Relaxed structures: P63/mmc MoS2(0001) on P-3m1 HfSe2(0001)

4 cells of MoS2(0001) on 3 of HfSe2(0001), with [2-1-10] along [1-100]; the film is strained by +2.4% and +2.4% in the plane and −0.8% along its normal. The learned potential PET-MAD placed the film on the substrate, for up to three pairs of terminations. DFT then relaxed up to 6 Å on each side of the interface, with the rest of the substrate held and the rest of the film rigid, and the same atoms of each slab alone.

The interface (12 Hf, 16 Mo, 32 S and 24 Se atoms), relaxed in r2SCAN+rVV10:
84
Lattice="0 6.5034 0 -5.6322 -3.2517 0 0 0 60.48" pbc="T T F"
Se -3.757 -2.169 6.985
Se -1.88 1.083 6.985
Se -0.003 4.334 6.985
Hf -3.759 -0.006 8.539
Hf -1.881 3.245 8.539
Hf -0.004 6.497 8.539
Se -1.879 -1.082 10.09
Se -3.756 2.17 10.09
Se -0.002 2.17 10.09
Se -3.755 -2.168 13.197
Se -1.877 1.084 13.197
Se 0 4.336 13.197
Hf -3.755 0 14.752
Hf 0 0 14.752
Hf -1.877 3.252 14.752
Se -1.877 -1.084 16.307
Se -3.755 2.168 16.307
Se 0 2.168 16.307
Se -3.755 -2.168 19.387
Se -1.877 1.084 19.387
Se 0 4.336 19.387
Hf -3.755 0 20.942
Hf 0 0 20.942
Hf -1.877 3.252 20.942
Se -1.877 -1.084 22.497
Se -3.755 2.168 22.497
Se 0 2.168 22.497
Se -3.767 -2.172 25.591
Se -1.887 1.083 25.591
Se -0.008 4.332 25.591
Hf -3.767 -0.002 27.149
Hf -0.009 -0.003 27.149
Hf -1.888 3.246 27.149
Se -1.887 -1.087 28.69
Se -3.765 2.165 28.714
Se -0.01 2.165 28.714
S -4.701 0.523 32.054
S -1.884 2.148 32.054
S -4.7 3.775 32.054
S -1.884 5.399 32.073
Mo -3.762 -1.103 33.59
Mo -0.945 0.523 33.59
Mo -3.761 2.149 33.586
Mo -0.945 3.773 33.59
S -4.699 0.523 35.119
S -1.885 2.148 35.119
S -4.699 3.773 35.119
S -1.884 5.4 35.123
S -3.768 -1.105 38.216
S -0.952 0.521 38.216
S -3.768 2.147 38.216
S -0.952 3.772 38.216
Mo -4.707 0.52 39.752
Mo -1.89 2.146 39.752
Mo -4.707 3.771 39.752
Mo -1.89 5.397 39.752
S -3.769 -1.107 41.289
S -0.953 0.519 41.289
S -3.769 2.145 41.289
S -0.953 3.771 41.289
S -4.707 0.52 44.374
S -1.891 2.146 44.374
S -4.707 3.772 44.374
S -1.891 5.398 44.374
Mo -3.768 -1.105 45.909
Mo -0.952 0.521 45.909
Mo -3.768 2.147 45.909
Mo -0.952 3.772 45.909
S -4.707 0.52 47.445
S -1.891 2.146 47.445
S -4.707 3.772 47.445
S -1.891 5.397 47.445
S -3.769 -1.102 50.483
S -0.953 0.524 50.483
S -3.769 2.15 50.483
S -0.953 3.776 50.483
Mo -4.707 0.521 52.02
Mo -1.891 2.147 52.02
Mo -4.707 3.773 52.02
Mo -1.891 5.399 52.02
S -3.769 -1.104 53.556
S -0.952 0.522 53.556
S -3.769 2.148 53.556
S -0.952 3.774 53.556

The strained slab of P63/mmc MoS2(0001) alone (16 Mo and 32 S atoms), relaxed in r2SCAN+rVV10:
48
Lattice="0 6.5034 0 -5.6322 -3.2517 0 0 0 34.56" pbc="T T F"
S -4.71 0.519 6.541
S -1.894 2.144 6.541
S -4.71 3.77 6.541
S -1.894 5.396 6.54
Mo -3.771 -1.107 8.071
Mo -0.955 0.518 8.071
Mo -3.771 2.144 8.071
Mo -0.955 3.77 8.071
S -4.71 0.518 9.602
S -1.894 2.144 9.602
S -4.71 3.77 9.602
S -1.894 5.396 9.602
S -3.772 -1.108 12.665
S -0.956 0.518 12.665
S -3.772 2.144 12.665
S -0.956 3.769 12.665
Mo -4.71 0.517 14.2
Mo -1.894 2.143 14.2
Mo -4.71 3.768 14.2
Mo -1.894 5.394 14.2
S -3.773 -1.11 15.737
S -0.957 0.516 15.737
S -3.773 2.142 15.737
S -0.957 3.768 15.737
S -4.71 0.517 18.822
S -1.894 2.143 18.822
S -4.71 3.769 18.822
S -1.894 5.395 18.822
Mo -3.772 -1.108 20.358
Mo -0.956 0.518 20.358
Mo -3.772 2.143 20.358
Mo -0.956 3.769 20.358
S -4.71 0.517 21.893
S -1.894 2.143 21.893
S -4.71 3.769 21.893
S -1.894 5.394 21.893
S -3.773 -1.105 24.931
S -0.957 0.521 24.931
S -3.773 2.147 24.931
S -0.957 3.773 24.931
Mo -4.711 0.518 26.468
Mo -1.895 2.144 26.468
Mo -4.711 3.77 26.468
Mo -1.895 5.396 26.468
S -3.772 -1.107 28.004
S -0.956 0.519 28.004
S -3.772 2.145 28.004
S -0.956 3.771 28.004
